Relaxed crystal structures

Mn2CoB2 (Cmmm), relaxed in r2SCAN:
{"group": "Cmmm", "cell": {"a": 2.936, "b": 10.556, "c": 2.962}, "sites": [["Mn", "4i", 0, 0.1372, 0], ["Co", "2c", 0.5, 0, 0.5], ["B", "4j", 0, 0.2957, 0.5]]}

Mn3CoB4 (Pm), relaxed in r2SCAN:
{"group": "Pm", "cell": {"a": 4.052, "b": 2.979, "c": 5.414, "beta": 90.5}, "sites": [["Mn", "1a", 0, 0, 0], ["Mn", "1a", 0.2516, 0, 0.5003], ["Mn", "1b", 0.4935, 0.5, 0.8519], ["Co", "1b", 0.754, 0.5, 0.352], ["B", "1a", 0.4966, 0, 0.1486], ["B", "1a", 0.7571, 0, 0.6363], ["B", "1b", 0.2605, 0.5, 0.217], ["B", "1b", 0.9886, 0.5, 0.7064]]}

MnCoB (Fmmm), relaxed in r2SCAN:
{"group": "Fmmm", "cell": {"a": 4.197, "b": 7.124, "c": 7.309}, "sites": [["Mn", "8h", 0, 0.163, 0], ["Co", "8i", 0, 0, 0.3352], ["B", "8f", 0.25, 0.25, 0.25]]}
